Relaxed surfaces of LaC6N9 (Cmcm)

Miller indices refer to the conventional cell with roughly a = 8.0 Å, b = 11.7 Å, c = 10.4 Å. A slab's termination, or an adsorbate's site, needn't be the most stable one. Unless it was free, the lattice is the bulk crystal's, which may come from another functional.

A (001) slab (12 C, 2 La and 18 N atoms), relaxed in r2SCAN:
32
Lattice="7.0829 0 0 -2.6043 6.5867 0 0 0 26.2161" pbc="T T F"
N 1.482 3.809 8.233
C 0.483 3.104 8.615
C 1.77 4.996 8.615
N -0.389 2.373 8.894
N 2.129 6.076 8.894
N 2.49 0.957 10.43
N 4.504 3.92 10.43
C 1.491 0.355 10.458
La 5.049 1.383 10.534
C 4.697 5.07 10.458
N -2.276 6.364 10.495
N -0.285 2.358 12.154
N 2.181 5.985 12.154
C 0.22 3.299 12.62
C 1.491 5.169 12.62
N 3.762 2.258 12.979
N 0.716 4.329 13.237
C 2.987 1.418 13.596
C 4.258 3.287 13.596
N 2.298 0.602 14.062
N 4.764 4.229 14.062
N 6.755 0.223 15.722
La -0.571 5.204 15.682
C -0.218 1.517 15.758
N -0.026 2.667 15.786
N 1.989 5.63 15.786
C 2.988 6.232 15.758
N 2.349 0.511 17.322
N 4.867 4.214 17.322
C 2.709 1.59 17.601
C 3.996 3.483 17.601
N 2.997 2.778 17.983

A (010) slab (24 C, 4 La and 36 N atoms), relaxed in r2SCAN:
64
Lattice="7.9651 0 0 0 10.3723 0 0 0 26.6425" pbc="T T F"
N 0 7.779 7.875
C 1.135 7.779 8.47
C 6.83 7.779 8.47
N 2.216 7.779 8.92
N 5.749 7.779 8.92
N 1.773 1.039 9.01
N 6.192 1.039 9.01
N 1.773 4.147 9.01
N 6.192 4.147 9.01
C 2.846 0.594 9.129
C 5.119 0.594 9.129
C 2.846 4.592 9.129
C 5.119 4.592 9.129
N 3.983 5.188 9.315
N 3.983 10.371 9.315
La 0 2.593 10.057
La 3.983 7.779 10.733
N 0 0.11 11.449
N 0 5.076 11.449
C 1.131 5.7 11.597
C 6.834 5.7 11.597
C 1.131 9.858 11.597
C 6.834 9.858 11.597
N 2.192 6.172 11.693
N 5.774 6.172 11.693
N 2.192 9.386 11.693
N 5.774 9.386 11.693
N 1.814 2.593 11.854
N 6.151 2.593 11.854
C 2.861 2.593 12.367
C 5.104 2.593 12.367
N 3.983 2.593 13.015
N 3.983 7.779 13.627
C 2.861 7.779 14.275
C 5.104 7.779 14.275
N 1.814 7.779 14.788
N 6.151 7.779 14.788
N 2.192 0.986 14.949
N 5.774 0.986 14.949
N 2.192 4.2 14.949
N 5.774 4.2 14.949
C 1.131 0.514 15.046
C 6.834 0.514 15.046
C 1.131 4.672 15.046
C 6.834 4.672 15.046
N 0 5.297 15.194
N 0 10.262 15.194
La 3.983 2.593 15.909
La 0 7.779 16.586
N 3.983 0.002 17.328
N 3.983 5.185 17.328
C 2.846 5.78 17.513
C 5.119 5.78 17.513
C 2.846 9.779 17.513
C 5.119 9.779 17.513
N 1.773 6.225 17.632
N 6.192 6.225 17.632
N 1.773 9.333 17.632
N 6.192 9.333 17.632
N 2.216 2.593 17.723
N 5.749 2.593 17.723
C 1.135 2.593 18.173
C 6.83 2.593 18.173
N 0 2.593 18.768

A (011) slab (36 C, 6 La and 54 N atoms), relaxed in r2SCAN:
96
Lattice="7.9651 0 0 0 15.6464 0 0 0 30.6994" pbc="T T F"
N 0 6.864 8.089
C 1.144 6.382 8.406
C 6.821 6.382 8.406
N 2.238 6.032 8.638
N 5.727 6.032 8.638
N 0 1.974 9.14
C 1.144 2.552 9.143
C 6.821 2.552 9.143
N 2.238 2.969 9.151
N 5.727 2.969 9.151
La 3.983 4.662 9.873
N 3.983 7.425 10.846
C 2.844 7.955 11.159
C 5.121 7.955 11.159
N 1.766 8.332 11.407
N 6.199 8.332 11.407
N 3.983 2.451 11.699
N 2.197 4.992 11.731
N 5.768 4.992 11.731
C 1.133 5.375 12.009
C 6.833 5.375 12.009
C 2.849 1.955 12.085
C 5.116 1.955 12.085
N 1.784 1.579 12.38
N 6.181 1.579 12.38
N 0 5.903 12.372
N 3.983 13.221 12.601
C 2.839 13.782 12.756
C 5.126 13.782 12.756
N 1.747 14.188 12.873
N 6.218 14.188 12.873
La 0 8.575 13.249
La 0 0.208 13.638
N 1.771 10.398 13.68
N 6.194 10.398 13.68
C 2.846 10.552 14.106
C 5.119 10.552 14.106
N 1.815 7.258 14.497
N 6.15 7.258 14.497
N 0 2.955 14.563
N 3.983 10.741 14.702
C 2.86 6.872 14.839
C 5.105 6.872 14.839
C 1.13 3.472 14.939
C 6.835 3.472 14.939
N 2.191 3.852 15.236
N 5.774 3.852 15.236
N 3.983 6.385 15.268
N 0 13.647 15.431
N 1.791 0.534 15.464
N 6.174 0.534 15.464
C 2.853 0.913 15.76
C 5.112 0.913 15.76
C 1.123 13.159 15.861
C 6.843 13.159 15.861
N 0 9.291 15.997
N 3.983 1.43 16.137
N 2.168 12.774 16.203
N 5.797 12.774 16.203
C 1.137 9.48 16.594
C 6.828 9.48 16.594
N 2.212 9.634 17.02
N 5.753 9.634 17.02
La 3.983 4.177 17.062
La 3.983 11.456 17.45
N 2.235 5.844 17.826
N 5.73 5.844 17.826
C 1.144 6.25 17.943
C 6.821 6.25 17.943
N 0 6.811 18.098
N 2.198 2.806 18.32
N 5.767 2.806 18.32
N 3.983 14.128 18.327
C 1.134 2.431 18.614
C 6.831 2.431 18.614
C 2.85 14.657 18.69
C 5.115 14.657 18.69
N 0 1.935 19.001
N 1.786 15.04 18.969
N 6.179 15.04 18.969
N 2.216 11.7 19.293
N 5.749 11.7 19.293
C 1.139 12.077 19.54
C 6.826 12.077 19.54
N 0 12.607 19.853
La 0 15.369 20.827
N 1.744 1.416 21.548
N 6.221 1.416 21.548
C 2.839 1.833 21.556
C 5.127 1.833 21.556
N 3.983 2.412 21.56
N 1.745 14 22.061
N 6.22 14 22.061
C 2.839 13.65 22.293
C 5.126 13.65 22.293
N 3.983 13.168 22.61

A (021) slab (36 C, 6 La and 54 N atoms), relaxed in r2SCAN:
96
Lattice="7.9651 0 0 -3.9825 11.9118 0 0 0 32.8708" pbc="T T F"
N 0 3.475 8.015
C 1.144 3.123 8.47
C 6.821 3.123 8.47
N 2.238 2.869 8.804
N 5.727 2.869 8.804
N 2.235 0.133 10.247
N 5.73 0.133 10.247
N 3.983 11.038 10.298
C -2.839 11.622 10.264
C 2.839 11.622 10.264
La 3.983 1.97 10.415
N 3.983 4.902 10.444
C 2.844 5.509 10.553
C 5.121 5.509 10.553
N -1.767 5.949 10.651
N 1.767 5.949 10.651
N 2.198 2.871 12.066
N 5.767 2.871 12.066
C 1.133 3.326 12.188
C 6.832 3.326 12.188
N -1.773 8.647 12.198
N 1.773 8.647 12.198
N 0 3.946 12.339
La 0 6.778 12.319
C -2.847 8.945 12.546
C 2.847 8.945 12.546
N 3.983 0.437 12.854
N 3.983 9.327 13.042
C 2.859 0.113 13.415
C 5.107 0.113 13.415
N -1.818 5.894 13.888
N 1.818 5.894 13.888
N -2.171 11.77 13.862
N 2.171 11.77 13.862
C 2.862 5.626 14.33
C 5.103 5.626 14.33
N 0 8.224 14.774
N 3.983 5.291 14.889
C -1.13 8.688 15.217
C 1.13 8.688 15.217
N 0 1.889 15.427
N -2.19 9.048 15.538
N 2.19 9.048 15.538
La 3.983 10.896 15.476
C 1.128 2.501 15.627
C 6.837 2.501 15.627
N 2.186 2.959 15.797
N 5.779 2.959 15.797
N -2.186 11.833 17.073
N 2.186 11.833 17.073
C 2.854 0.379 17.244
C 5.111 0.379 17.244
N 2.19 5.744 17.332
N 5.775 5.744 17.332
N 3.983 0.992 17.444
La 3.983 3.896 17.394
C -1.13 6.104 17.653
C 1.13 6.104 17.653
N 3.983 9.501 17.982
N 0 6.568 18.097
C -2.862 9.166 18.541
C 2.862 9.166 18.541
N 2.171 3.022 19.009
N 5.794 3.022 19.009
N -1.818 8.898 18.983
N 1.818 8.898 18.983
C 1.124 2.767 19.455
C 6.841 2.767 19.455
N 3.983 5.465 19.829
N 0 2.443 20.016
C 2.847 5.847 20.325
C 5.118 5.847 20.325
N 0 10.846 20.531
La 0 8.014 20.552
N -1.773 6.145 20.673
N 1.773 6.145 20.673
C -1.133 11.466 20.683
C 1.133 11.466 20.683
N 1.784 0.009 20.805
N 6.181 0.009 20.805
N -1.767 8.842 22.219
N 1.767 8.842 22.219
C -2.844 9.283 22.318
C 2.844 9.283 22.318
N 3.983 9.89 22.426
La 0 0.91 22.456
N 1.748 2.747 22.623
N 6.217 2.747 22.623
C 2.839 3.17 22.607
C 5.126 3.17 22.607
N 3.983 3.754 22.573
N 1.744 0.011 24.066
N 6.221 0.011 24.066
C -1.144 11.669 24.401
C 1.144 11.669 24.401
N 0 11.317 24.856
